Relaxed structures from a DFT study of C on Si's site next to a vacancy of Si in Si3N4 (P63/m)

They can include metastable forms, forms that only their symmetry keeps from distorting, and reference structures, such as a clean host or a free molecule. Many lattices were held, and may come from another functional. Learned potentials proposed many of the starting structures, and made any amorphous part.

A supercell with the defect (1 C, 96 N and 70 Si atoms, net moment 2 μB), relaxed in HSE06:
167
Lattice="0 -13.173 0 11.4082 -6.5865 0 -3.8027 6.5865 11.6245" pbc="T T T"
Si 5.545 -14.641 0.639
Si 3.624 -4.039 0.644
N 8.699 -15.38 0.746
Si 10.047 -14.287 0.734
N 5.179 -12.976 0.723
N 8.984 -11.192 0.73
Si 7.392 -10.505 0.722
Si -0.24 -10.443 0.742
N 4.823 -8.802 0.725
N 7.61 -8.792 0.721
N -0.002 -8.742 0.73
Si 1.6 -8.118 0.734
Si 9.197 -8.103 0.731
Si 6.22 -7.768 0.722
N 1.382 -6.393 0.738
N 9.02 -6.379 0.735
N 5.21 -4.684 0.72
N 1.365 -11.044 0.758
N 1.053 -2.028 0.807
C 1.742 -0.784 0.806
N 6.219 -15.16 2.13
N 2.134 -13.409 2.069
N 2.8 -4.371 2.118
N 10.38 -17.569 2.195
Si 7.836 -15.867 2.165
N 9.998 -13.356 2.187
Si 5.176 -12.018 2.175
Si 2.164 -11.624 2.154
Si 9.819 -11.636 2.19
N 3.781 -11.007 2.184
N 6.585 -11.009 2.176
Si 4.006 -9.282 2.183
N 2.438 -8.547 2.19
N 10.025 -8.549 2.192
N 6.192 -6.819 2.18
Si 1.381 -5.419 2.163
Si 8.995 -5.434 2.189
Si 6.029 -5.098 2.185
N 0.011 -4.366 2.158
N 7.606 -4.403 2.173
Si 0.2 -2.656 2.214
N 3.785 -2.171 3.469
N 8.611 -15.344 3.615
Si 5.387 -14.685 3.593
Si 10.018 -14.317 3.641
N 5.202 -12.967 3.62
N 1.369 -11.198 3.635
N 8.988 -11.198 3.643
Si -0.215 -10.485 3.646
Si 7.4 -10.507 3.636
N 0 -8.77 3.64
N 4.815 -8.782 3.635
N 7.601 -8.789 3.635
Si 1.593 -8.095 3.638
Si 9.189 -8.105 3.648
Si 6.216 -7.759 3.637
N 1.438 -6.361 3.616
N 9.016 -6.378 3.643
N 5.175 -4.614 3.616
Si 3.597 -3.898 3.594
Si 2.36 -1.171 3.556
N 1.002 -2.208 3.66
N 6.211 -1.977 5.048
N 2.393 -0.222 5.023
Si 5.186 -12.015 5.082
Si 2.21 -11.665 5.07
N 3.798 -10.984 5.085
N 6.585 -10.997 5.086
Si 4 -9.266 5.089
N 2.418 -8.555 5.098
N -1.413 -6.81 5.082
N 6.179 -6.793 5.078
Si 1.389 -5.424 5.078
Si 8.988 -5.421 5.094
Si -1.599 -5.091 5.118
Si 6.01 -5.066 5.079
N -0.003 -4.405 5.09
N 2.789 -4.387 5.051
N 7.599 -4.391 5.072
Si 0.192 -2.694 5.11
Si 7.814 -2.67 5.074
N -1.379 -1.961 5.096
N -1.016 2.187 5.102
N 8.625 -15.362 6.511
N 5.212 -12.968 6.529
N 1.379 -11.23 6.532
N 8.987 -11.156 6.546
Si 7.408 -10.491 6.541
N 4.804 -8.755 6.54
N 7.595 -8.765 6.542
Si 6.212 -7.736 6.538
N 1.451 -6.373 6.528
N 9.029 -6.365 6.548
N 5.176 -4.616 6.532
Si 3.588 -3.917 6.526
N 1.018 -2.178 6.539
N 3.807 -2.2 6.492
Si 5.397 -1.518 6.518
Si 2.422 -1.167 6.498
Si -0.195 -10.489 6.553
N 0.011 -8.788 6.614
Si 1.582 -8.096 6.557
Si 9.193 -8.1 6.55
Si -1.389 -7.709 6.616
Si 5.204 -12.022 7.989
N 3.809 -10.991 7.99
N 6.594 -10.994 7.993
Si 4.03 -9.28 7.998
N 2.414 -8.575 8.028
N -1.371 -6.771 7.951
N 6.194 -6.781 7.985
Si 1.339 -5.428 7.982
Si -1.597 -5.148 8.011
Si 6.018 -5.056 7.986
N -0.012 -4.376 8.005
N 2.778 -4.42 7.982
N 7.61 -4.384 7.979
Si 0.208 -2.68 7.996
Si 7.832 -2.657 7.967
N 6.24 -1.954 7.974
N -1.361 -1.94 7.996
N 2.407 -0.233 7.967
Si -2.423 1.168 8
Si 2.227 1.488 7.972
N -0.991 2.191 8.026
N 4.9 -8.798 9.414
Si 6.265 -7.73 9.434
N 1.401 -6.377 9.445
N 5.191 -4.599 9.444
Si 3.589 -3.921 9.433
N 3.821 -2.207 9.435
Si -2.201 -1.523 9.447
Si 5.415 -1.523 9.439
Si 2.431 -1.181 9.43
N -2.444 0.201 9.439
N 5.224 0.204 9.445
N 1.397 1.915 9.436
N -2.729 4.217 9.433
Si 7.415 -10.51 9.451
N 7.627 -8.787 9.45
Si 1.733 -8.042 9.512
N -2.43 -4.643 9.477
N 1.026 -2.196 9.454
Si -0.203 2.572 9.505
N 0.295 -8.978 10.212
Si 5.208 -12.026 10.9
N 3.827 -10.976 10.894
N 6.583 -10.978 10.911
Si 4.144 -9.275 10.89
N 2.7 -8.365 10.888
N 6.212 -6.763 10.89
Si 1.355 -5.423 10.892
Si 6.028 -5.028 10.901
N -0.047 -4.439 10.909
N 2.775 -4.421 10.894
Si 0.196 -2.714 10.895
N -1.357 -1.947 10.901
N 6.261 -1.932 10.909
N 2.416 -0.234 10.889
Si -2.475 1.119 10.903
Si 2.26 1.483 10.885
N -1.013 2.017 10.894
Si -3.539 3.993 10.916
Si -1.668 -5.118 10.96
N 7.63 -4.335 10.952
N -1.849 -6.789 11.311
N 0.299 4.185 11.583

A supercell with the defect (1 C, 96 N and 70 Si atoms), relaxed in HSE06:
167
Lattice="0 -13.173 0 11.4082 -6.5865 0 -3.8027 6.5865 11.6245" pbc="T T T"
Si 5.542 -14.64 0.639
Si 3.621 -4.038 0.645
N 8.696 -15.379 0.746
Si 10.044 -14.286 0.734
N 5.175 -12.975 0.724
N 8.982 -11.19 0.73
Si 7.389 -10.504 0.723
Si -0.243 -10.442 0.743
N 4.82 -8.801 0.726
N 7.607 -8.79 0.722
N -0.005 -8.741 0.731
Si 1.597 -8.116 0.734
Si 9.194 -8.102 0.732
Si 6.217 -7.766 0.723
N 1.38 -6.391 0.738
N 9.016 -6.378 0.736
N 5.207 -4.683 0.72
N 1.362 -11.044 0.758
N 1.049 -2.026 0.808
C 1.738 -0.782 0.807
N 6.216 -15.159 2.13
N 2.13 -13.408 2.07
N 2.797 -4.37 2.118
N 10.377 -17.568 2.196
Si 7.833 -15.865 2.166
N 9.995 -13.355 2.188
Si 5.173 -12.017 2.175
Si 2.161 -11.623 2.155
Si 9.816 -11.635 2.191
N 3.778 -11.006 2.185
N 6.582 -11.008 2.177
Si 4.003 -9.281 2.184
N 2.435 -8.546 2.191
N 10.022 -8.547 2.192
N 6.189 -6.818 2.18
Si 1.378 -5.418 2.164
Si 8.991 -5.433 2.19
Si 6.026 -5.097 2.186
N 0.008 -4.364 2.159
N 7.602 -4.401 2.174
Si 0.196 -2.655 2.215
N 3.782 -2.17 3.469
N 8.608 -15.343 3.615
Si 5.384 -14.684 3.593
Si 10.015 -14.316 3.642
N 5.199 -12.966 3.62
N 1.366 -11.197 3.635
N 8.985 -11.197 3.644
Si -0.218 -10.483 3.647
Si 7.397 -10.506 3.637
N -0.003 -8.769 3.64
N 4.812 -8.78 3.636
N 7.598 -8.787 3.635
Si 1.59 -8.094 3.639
Si 9.186 -8.104 3.648
Si 6.213 -7.758 3.637
N 1.435 -6.36 3.617
N 9.013 -6.377 3.644
N 5.172 -4.612 3.617
Si 3.594 -3.896 3.594
Si 2.357 -1.169 3.556
N 0.999 -2.207 3.66
N 6.208 -1.975 5.048
N 2.39 -0.221 5.024
Si 5.182 -12.014 5.083
Si 2.207 -11.664 5.071
N 3.795 -10.982 5.085
N 6.582 -10.996 5.086
Si 3.997 -9.264 5.09
N 2.415 -8.554 5.098
N -1.416 -6.808 5.083
N 6.176 -6.792 5.079
Si 1.385 -5.423 5.079
Si 8.985 -5.42 5.095
Si -1.602 -5.09 5.118
Si 6.007 -5.065 5.08
N -0.006 -4.404 5.09
N 2.786 -4.386 5.052
N 7.596 -4.39 5.072
Si 0.189 -2.692 5.11
Si 7.811 -2.669 5.074
N -1.382 -1.96 5.097
N -1.019 2.188 5.103
N 8.622 -15.361 6.511
N 5.209 -12.967 6.53
N 1.376 -11.229 6.533
N 8.984 -11.155 6.546
Si 7.405 -10.49 6.542
N 4.801 -8.754 6.541
N 7.592 -8.764 6.543
Si 6.209 -7.734 6.538
N 1.448 -6.372 6.529
N 9.026 -6.364 6.549
N 5.173 -4.615 6.533
Si 3.584 -3.916 6.526
N 1.015 -2.177 6.539
N 3.803 -2.2 6.492
Si 5.394 -1.517 6.519
Si 2.419 -1.166 6.499
Si -0.198 -10.488 6.554
N 0.008 -8.786 6.615
Si 1.579 -8.095 6.558
Si 9.19 -8.098 6.551
Si -1.392 -7.708 6.616
Si 5.201 -12.021 7.989
N 3.806 -10.99 7.99
N 6.591 -10.993 7.993
Si 4.027 -9.279 7.998
N 2.411 -8.574 8.029
N -1.374 -6.771 7.952
N 6.191 -6.779 7.986
Si 1.335 -5.427 7.982
Si -1.6 -5.147 8.011
Si 6.015 -5.055 7.987
N -0.016 -4.375 8.005
N 2.775 -4.419 7.982
N 7.607 -4.382 7.98
Si 0.205 -2.679 7.997
Si 7.829 -2.655 7.968
N 6.236 -1.953 7.974
N -1.364 -1.939 7.997
N 2.404 -0.232 7.968
Si -2.425 1.169 8.001
Si 2.224 1.489 7.973
N -0.994 2.193 8.027
N 4.897 -8.796 9.415
Si 6.262 -7.729 9.435
N 1.398 -6.376 9.446
N 5.188 -4.598 9.445
Si 3.586 -3.92 9.434
N 3.818 -2.206 9.436
Si -2.203 -1.522 9.448
Si 5.412 -1.522 9.44
Si 2.427 -1.18 9.43
N -2.446 0.202 9.44
N 5.221 0.205 9.445
N 1.394 1.916 9.436
N -2.733 4.218 9.434
Si 7.412 -10.509 9.451
N 7.624 -8.786 9.451
Si 1.73 -8.041 9.513
N -2.434 -4.642 9.478
N 1.023 -2.196 9.454
Si -0.206 2.573 9.505
N 0.292 -8.977 10.212
Si 5.205 -12.025 10.901
N 3.824 -10.975 10.894
N 6.58 -10.977 10.911
Si 4.141 -9.273 10.891
N 2.697 -8.364 10.888
N 6.209 -6.762 10.891
Si 1.352 -5.422 10.892
Si 6.026 -5.027 10.902
N -0.05 -4.438 10.91
N 2.772 -4.42 10.894
Si 0.193 -2.713 10.896
N -1.36 -1.946 10.902
N 6.257 -1.93 10.91
N 2.413 -0.232 10.89
Si -2.478 1.12 10.903
Si 2.257 1.484 10.886
N -1.016 2.018 10.894
Si -3.542 3.995 10.917
Si -1.671 -5.117 10.96
N 7.627 -4.333 10.953
N -1.853 -6.787 11.312
N 0.296 4.187 11.584
